Relaxed structures: P63/mmc LaSeF(0001) on P63/mmc GaS(0001)

6 cells of LaSeF(0001) on 8 of GaS(0001), with [01-10] along [11-20]; the film is strained by −1.8% and −1.8% in the plane and +1.3% along its normal. The learned potential PET-MAD placed the film on the substrate, for up to three pairs of terminations. DFT then relaxed up to 6 Å on each side of the interface, with the rest of the substrate held and the rest of the film rigid, and the same atoms of each slab alone.

The interface (30 F, 48 Ga, 30 La, 48 S and 30 Se atoms), relaxed in r2SCAN+rVV10:
186
Lattice="7.1568 0 0 0 12.3959 0 0 0 57.6" pbc="T T F"
S 0 2.069 6.521
S 3.579 2.069 6.521
S 1.789 5.168 6.521
S 5.368 5.168 6.521
S 0 8.267 6.521
S 3.579 8.267 6.521
S 1.789 11.366 6.521
S 5.368 11.366 6.521
Ga 1.789 1.036 7.601
Ga 5.368 1.036 7.601
Ga 0 4.135 7.601
Ga 3.578 4.135 7.601
Ga 1.789 7.234 7.601
Ga 5.368 7.234 7.601
Ga 0 10.333 7.601
Ga 3.578 10.333 7.601
Ga 1.791 1.032 10.046
Ga 5.37 1.032 10.046
Ga 0.002 4.131 10.046
Ga 3.58 4.131 10.046
Ga 1.791 7.23 10.046
Ga 5.37 7.23 10.046
Ga 0.002 10.329 10.046
Ga 3.58 10.329 10.046
S 0 2.066 11.123
S 3.578 2.066 11.123
S 1.789 5.165 11.123
S 5.368 5.165 11.123
S 0 8.264 11.123
S 3.578 8.264 11.123
S 1.789 11.363 11.123
S 5.368 11.363 11.123
S 1.789 1.033 14.274
S 5.368 1.033 14.274
S 0 4.132 14.274
S 3.578 4.132 14.274
S 1.789 7.231 14.274
S 5.368 7.231 14.274
S 0 10.33 14.274
S 3.578 10.33 14.274
Ga 0 2.066 15.348
Ga 3.578 2.066 15.348
Ga 1.789 5.165 15.348
Ga 5.368 5.165 15.348
Ga 0 8.264 15.348
Ga 3.578 8.264 15.348
Ga 1.789 11.363 15.348
Ga 5.368 11.363 15.348
Ga 0 2.066 17.785
Ga 3.578 2.066 17.785
Ga 1.789 5.165 17.785
Ga 5.368 5.165 17.785
Ga 0 8.264 17.785
Ga 3.578 8.264 17.785
Ga 1.789 11.363 17.785
Ga 5.368 11.363 17.785
S 1.789 1.033 18.858
S 5.368 1.033 18.858
S 0 4.132 18.858
S 3.578 4.132 18.858
S 1.789 7.231 18.858
S 5.368 7.231 18.858
S 0 10.33 18.858
S 3.578 10.33 18.858
S 0 2.066 22.009
S 3.578 2.066 22.009
S 1.789 5.165 22.009
S 5.368 5.165 22.009
S 0 8.264 22.009
S 3.578 8.264 22.009
S 1.789 11.363 22.009
S 5.368 11.363 22.009
Ga 1.789 1.033 23.089
Ga 5.37 1.032 23.085
Ga 3.578 4.135 23.097
Ga 7.156 4.134 23.09
Ga 1.785 7.232 23.076
Ga 5.376 7.228 23.064
Ga 3.579 10.338 23.064
Ga 7.154 10.327 23.078
Ga 1.779 1.013 25.535
Ga 5.386 1.022 25.528
Ga 0.001 4.134 25.538
Ga 3.574 4.148 25.549
Ga 1.784 7.239 25.502
Ga 5.415 7.228 25.48
Ga 7.152 10.312 25.507
Ga 3.582 10.359 25.481
S 3.618 8.274 26.48
S 0.004 2.066 26.622
S 3.585 2.055 26.58
S 1.783 5.192 26.6
S 5.369 5.184 26.609
S 0.011 8.261 26.602
S 1.776 11.332 26.582
S 5.373 11.347 26.595
F 3.305 3.988 28.98
F 3.341 12.25 28.965
F 2.938 8.1 29.204
La 3.619 1.916 30.116
La 3.558 10.181 30.147
La 3.556 6.038 30.155
Se 5.004 3.976 31.741
Se 5.008 8.115 31.707
Se 4.998 12.24 31.741
Se 1.399 1.91 31.77
Se 1.366 6.029 31.819
Se 1.371 10.19 31.813
F 3.82 1.912 33.841
F 3.819 6.048 33.827
F 3.818 10.171 33.833
La 6.193 1.911 33.862
F 0.2 3.97 33.856
La 2.589 3.975 33.856
La 6.192 6.041 33.871
F 0.195 8.111 33.852
La 2.583 8.11 33.859
La 6.191 10.179 33.87
F 0.2 12.247 33.852
La 2.59 12.244 33.856
Se 1.409 1.912 35.935
Se 4.987 3.977 35.935
Se 1.409 6.043 35.935
Se 4.987 8.11 35.935
Se 1.409 10.175 35.935
Se 4.987 12.242 35.935
La 3.795 1.912 38.009
F 6.18 1.912 38.009
La 0.216 3.977 38.009
F 2.602 3.978 38.009
La 3.795 6.043 38.009
F 6.18 6.043 38.009
La 0.216 8.11 38.009
F 2.602 8.11 38.009
La 3.795 10.175 38.009
F 6.18 10.175 38.009
La 0.216 12.242 38.009
F 2.602 12.242 38.009
Se 1.409 1.912 40.083
Se 4.987 3.977 40.083
Se 1.409 6.043 40.083
Se 4.987 8.11 40.083
Se 1.409 10.175 40.083
Se 4.987 12.242 40.083
F 3.795 1.912 42.157
La 6.18 1.912 42.157
F 0.216 3.977 42.157
La 2.602 3.978 42.157
F 3.795 6.043 42.157
La 6.18 6.043 42.157
F 0.216 8.11 42.157
La 2.602 8.11 42.157
F 3.795 10.175 42.157
La 6.18 10.175 42.157
F 0.216 12.242 42.157
La 2.602 12.242 42.157
Se 1.409 1.912 44.231
Se 4.987 3.977 44.231
Se 1.409 6.043 44.231
Se 4.987 8.11 44.231
Se 1.409 10.175 44.231
Se 4.987 12.242 44.231
La 3.804 1.911 46.31
F 6.199 1.911 46.315
La 0.204 3.977 46.317
F 2.577 3.978 46.287
La 3.804 6.043 46.31
F 6.199 6.043 46.315
La 0.204 8.109 46.317
F 2.577 8.11 46.287
La 3.804 10.175 46.31
F 6.199 10.175 46.315
La 0.204 12.241 46.317
F 2.577 12.242 46.287
Se 1.424 1.914 48.417
Se 5.002 3.976 48.35
Se 1.424 6.046 48.417
Se 5.002 8.108 48.35
Se 1.424 10.178 48.417
Se 5.002 12.239 48.35
La 2.836 3.978 50.035
La 2.836 8.11 50.035
La 2.836 12.242 50.035
F 3.142 1.911 51.181
F 3.142 6.043 51.181
F 3.142 10.175 51.181

The strained slab of P63/mmc LaSeF(0001) alone (30 F, 30 La and 30 Se atoms), relaxed in r2SCAN+rVV10:
90
Lattice="7.1568 0 0 0 12.3959 0 0 0 35.84" pbc="T T F"
F 3.364 3.975 6.793
F 3.364 8.106 6.792
F 3.364 12.238 6.793
La 3.626 1.909 7.964
La 3.626 6.041 7.964
La 3.626 10.172 7.964
Se 1.432 1.908 9.639
Se 5.026 3.974 9.583
Se 1.432 6.04 9.639
Se 5.026 8.107 9.582
Se 1.432 10.172 9.639
Se 5.026 12.239 9.583
F 3.862 1.909 11.694
La 6.235 1.908 11.711
F 0.241 3.974 11.692
La 2.632 3.974 11.704
F 3.862 6.04 11.693
La 6.235 6.04 11.712
F 0.241 8.106 11.692
La 2.632 8.107 11.704
F 3.862 10.173 11.693
La 6.235 10.172 11.712
F 0.241 12.238 11.691
La 2.632 12.239 11.704
Se 1.455 1.91 13.777
Se 5.034 3.976 13.777
Se 1.455 6.042 13.777
Se 5.034 8.107 13.777
Se 1.455 10.174 13.777
Se 5.034 12.239 13.777
La 3.841 1.91 15.852
F 6.226 1.91 15.852
La 0.263 3.976 15.852
F 2.648 3.976 15.852
La 3.841 6.042 15.852
F 6.226 6.042 15.852
La 0.263 8.107 15.852
F 2.648 8.107 15.852
La 3.841 10.174 15.852
F 6.226 10.174 15.852
La 0.263 12.239 15.852
F 2.648 12.239 15.852
Se 1.455 1.91 17.926
Se 5.034 3.976 17.926
Se 1.455 6.042 17.926
Se 5.034 8.107 17.926
Se 1.455 10.174 17.926
Se 5.034 12.239 17.926
F 3.841 1.91 20
La 6.226 1.91 20
F 0.263 3.976 20
La 2.648 3.976 20
F 3.841 6.042 20
La 6.226 6.042 20
F 0.263 8.107 20
La 2.648 8.107 20
F 3.841 10.174 20
La 6.226 10.174 20
F 0.263 12.239 20
La 2.648 12.239 20
Se 1.455 1.91 22.074
Se 5.034 3.976 22.074
Se 1.455 6.042 22.074
Se 5.034 8.107 22.074
Se 1.455 10.174 22.074
Se 5.034 12.239 22.074
F 2.623 3.976 24.129
F 2.623 8.108 24.129
F 2.623 12.24 24.129
La 3.851 1.909 24.152
F 6.245 1.909 24.157
La 0.25 3.975 24.16
La 3.851 6.041 24.152
F 6.245 6.041 24.157
La 0.25 8.107 24.16
La 3.851 10.173 24.152
F 6.245 10.173 24.157
La 0.25 12.239 24.16
Se 5.048 3.974 26.193
Se 5.048 8.106 26.193
Se 5.048 12.238 26.193
Se 1.47 1.912 26.26
Se 1.47 6.044 26.26
Se 1.47 10.176 26.26
La 2.882 3.976 27.878
La 2.882 8.108 27.878
La 2.882 12.24 27.878
F 3.188 1.909 29.023
F 3.188 6.041 29.023
F 3.188 10.173 29.023

The interface (30 F, 48 Ga, 30 La, 48 S and 30 Se atoms), relaxed in r2SCAN+rVV10:
186
Lattice="7.1568 0 0 0 12.3959 0 0 0 57.6" pbc="T T F"
S 0 2.069 7.025
S 3.579 2.069 7.025
S 1.789 5.168 7.025
S 5.368 5.168 7.025
S 0 8.267 7.025
S 3.579 8.267 7.025
S 1.789 11.366 7.025
S 5.368 11.366 7.025
Ga 1.789 1.036 8.106
Ga 5.368 1.036 8.106
Ga 0 4.135 8.106
Ga 3.578 4.135 8.106
Ga 1.789 7.234 8.106
Ga 5.368 7.234 8.106
Ga 0 10.333 8.106
Ga 3.578 10.333 8.106
Ga 1.791 1.032 10.551
Ga 5.37 1.032 10.551
Ga 0.002 4.131 10.551
Ga 3.58 4.131 10.551
Ga 1.791 7.23 10.551
Ga 5.37 7.23 10.551
Ga 0.002 10.329 10.551
Ga 3.58 10.329 10.551
S 0 2.066 11.628
S 3.578 2.066 11.628
S 1.789 5.165 11.628
S 5.368 5.165 11.628
S 0 8.264 11.628
S 3.578 8.264 11.628
S 1.789 11.363 11.628
S 5.368 11.363 11.628
S 1.789 1.033 14.779
S 5.368 1.033 14.779
S 0 4.132 14.779
S 3.578 4.132 14.779
S 1.789 7.231 14.779
S 5.368 7.231 14.779
S 0 10.33 14.779
S 3.578 10.33 14.779
Ga 0 2.066 15.852
Ga 3.578 2.066 15.852
Ga 1.789 5.165 15.852
Ga 5.368 5.165 15.852
Ga 0 8.264 15.852
Ga 3.578 8.264 15.852
Ga 1.789 11.363 15.852
Ga 5.368 11.363 15.852
Ga 0 2.066 18.29
Ga 3.578 2.066 18.29
Ga 1.789 5.165 18.29
Ga 5.368 5.165 18.29
Ga 0 8.264 18.29
Ga 3.578 8.264 18.29
Ga 1.789 11.363 18.29
Ga 5.368 11.363 18.29
S 1.789 1.033 19.363
S 5.368 1.033 19.363
S 0 4.132 19.363
S 3.578 4.132 19.363
S 1.789 7.231 19.363
S 5.368 7.231 19.363
S 0 10.33 19.363
S 3.578 10.33 19.363
S 0 2.066 22.514
S 3.578 2.066 22.514
S 1.789 5.165 22.514
S 5.368 5.165 22.514
S 0 8.264 22.514
S 3.578 8.264 22.514
S 1.789 11.363 22.514
S 5.368 11.363 22.514
Ga 1.789 1.041 23.584
Ga 5.369 1.031 23.582
Ga 3.581 4.134 23.595
Ga 7.153 4.133 23.594
Ga 1.789 7.235 23.597
Ga 5.368 7.229 23.591
Ga 3.584 10.329 23.579
Ga 7.15 10.327 23.578
Ga 1.789 1.048 26.014
Ga 5.373 1.032 26.013
Ga 3.577 4.129 26.041
Ga 7.153 4.131 26.041
Ga 1.791 7.23 26.044
Ga 5.369 7.231 26.034
Ga 3.59 10.328 26.005
Ga 7.138 10.319 26.003
S 1.78 11.359 27.019
S 3.59 2.051 27.097
S 7.152 2.057 27.108
S 1.786 5.161 27.107
S 5.364 5.166 27.134
S 3.588 8.277 27.099
S 7.152 8.269 27.11
S 5.367 11.364 27.103
Se 2.045 3.077 30.246
Se 2.045 7.209 30.251
Se 2.072 11.338 30.297
F 4.908 3.077 31.521
F 4.908 7.203 31.523
F 4.91 11.339 31.553
La 3.336 1.017 31.896
La 3.335 5.142 31.863
La 3.337 9.267 31.899
F 0.948 1.013 32.227
F 0.957 5.142 32.232
F 0.949 9.271 32.231
La 7.106 3.079 32.316
La 7.106 7.205 32.317
La 7.109 11.34 32.331
Se 5.726 1.014 34.167
Se 2.334 3.077 34.197
Se 5.723 5.141 34.162
Se 2.334 7.206 34.199
Se 5.725 9.27 34.168
Se 2.333 11.341 34.209
La 1.056 1.01 36.271
F 3.442 1.01 36.271
La 4.634 3.076 36.271
F 7.02 3.076 36.271
La 1.056 5.142 36.271
F 3.442 5.142 36.271
La 4.634 7.208 36.271
F 7.02 7.208 36.271
La 1.056 9.274 36.271
F 3.442 9.274 36.271
La 4.634 11.34 36.271
F 7.02 11.34 36.271
Se 5.827 1.01 38.345
Se 2.249 3.076 38.345
Se 5.827 5.142 38.345
Se 2.249 7.208 38.345
Se 5.827 9.274 38.345
Se 2.249 11.34 38.345
F 1.056 1.01 40.419
La 3.442 1.01 40.419
F 4.634 3.076 40.419
La 7.02 3.076 40.419
F 1.056 5.142 40.419
La 3.442 5.142 40.419
F 4.634 7.208 40.419
La 7.02 7.208 40.419
F 1.056 9.274 40.419
La 3.442 9.274 40.419
F 4.634 11.34 40.419
La 7.02 11.34 40.419
Se 5.827 1.01 42.493
Se 2.249 3.076 42.493
Se 5.827 5.142 42.493
Se 2.249 7.208 42.493
Se 5.827 9.274 42.493
Se 2.249 11.34 42.493
La 1.056 1.01 44.567
F 3.442 1.01 44.567
La 4.634 3.076 44.567
F 7.02 3.076 44.567
La 1.056 5.142 44.567
F 3.442 5.142 44.567
La 4.634 7.208 44.567
F 7.02 7.208 44.567
La 1.056 9.274 44.567
F 3.442 9.274 44.567
La 4.634 11.34 44.567
F 7.02 11.34 44.567
Se 5.912 1.009 46.626
Se 5.912 5.141 46.626
Se 5.912 9.273 46.626
Se 2.155 3.076 46.658
Se 2.155 7.208 46.658
Se 2.155 11.34 46.658
La 3.534 1.007 48.489
La 3.534 5.139 48.489
La 3.534 9.271 48.489
F 4.537 3.073 48.588
F 4.537 7.205 48.588
F 4.537 11.336 48.588
La 6.915 3.069 48.987
La 6.915 7.201 48.987
La 6.915 11.333 48.987
F 1.342 1.005 49.308
F 1.342 5.137 49.308
F 1.342 9.269 49.308
Se 5.624 1.005 50.585
Se 5.624 5.137 50.585
Se 5.624 9.269 50.585

The strained slab of P63/mmc LaSeF(0001) alone (30 F, 30 La and 30 Se atoms), relaxed in r2SCAN+rVV10:
90
Lattice="7.1568 0 0 0 12.3959 0 0 0 33.6" pbc="T T F"
Se 2.069 3.075 6.629
Se 2.07 7.207 6.629
Se 2.07 11.34 6.629
F 4.907 3.077 7.928
F 4.907 7.21 7.928
F 4.907 11.341 7.928
La 3.333 1.01 8.274
La 3.332 5.142 8.274
La 3.333 9.274 8.275
F 0.948 1.01 8.605
F 0.948 5.143 8.606
F 0.948 9.274 8.605
La 7.108 3.076 8.695
La 7.108 7.209 8.695
La 7.108 11.34 8.695
Se 5.727 1.011 10.547
Se 5.727 5.143 10.547
Se 5.727 9.275 10.547
Se 2.33 3.077 10.581
Se 2.33 7.209 10.581
Se 2.331 11.341 10.581
La 1.055 1.012 12.652
F 3.441 1.012 12.652
La 4.634 3.078 12.652
F 7.019 3.078 12.652
La 1.055 5.144 12.652
F 3.441 5.144 12.652
La 4.634 7.21 12.652
F 7.019 7.21 12.652
La 1.055 9.276 12.652
F 3.441 9.276 12.652
La 4.634 11.342 12.652
F 7.019 11.342 12.652
Se 5.827 1.012 14.726
Se 2.248 3.078 14.726
Se 5.827 5.144 14.726
Se 2.248 7.21 14.726
Se 5.827 9.276 14.726
Se 2.248 11.342 14.726
F 1.055 1.012 16.8
La 3.441 1.012 16.8
F 4.634 3.078 16.8
La 7.019 3.078 16.8
F 1.055 5.144 16.8
La 3.441 5.144 16.8
F 4.634 7.21 16.8
La 7.019 7.21 16.8
F 1.055 9.276 16.8
La 3.441 9.276 16.8
F 4.634 11.342 16.8
La 7.019 11.342 16.8
Se 5.827 1.012 18.874
Se 2.248 3.078 18.874
Se 5.827 5.144 18.874
Se 2.248 7.21 18.874
Se 5.827 9.276 18.874
Se 2.248 11.342 18.874
La 1.055 1.012 20.948
F 3.441 1.012 20.948
La 4.634 3.078 20.948
F 7.019 3.078 20.948
La 1.055 5.144 20.948
F 3.441 5.144 20.948
La 4.634 7.21 20.948
F 7.019 7.21 20.948
La 1.055 9.276 20.948
F 3.441 9.276 20.948
La 4.634 11.342 20.948
F 7.019 11.342 20.948
Se 5.911 1.011 23.007
Se 2.154 3.078 23.039
Se 5.911 5.143 23.007
Se 2.154 7.21 23.039
Se 5.911 9.275 23.007
Se 2.154 11.342 23.039
La 3.533 1.009 24.869
La 3.533 5.141 24.869
La 3.533 9.273 24.869
F 4.536 3.075 24.968
F 4.536 7.207 24.968
F 4.536 11.339 24.968
La 6.914 3.071 25.368
La 6.914 7.203 25.368
La 6.914 11.335 25.368
F 1.341 1.008 25.689
F 1.341 5.139 25.689
F 1.341 9.271 25.689
Se 5.623 1.007 26.965
Se 5.623 5.139 26.965
Se 5.624 9.271 26.965
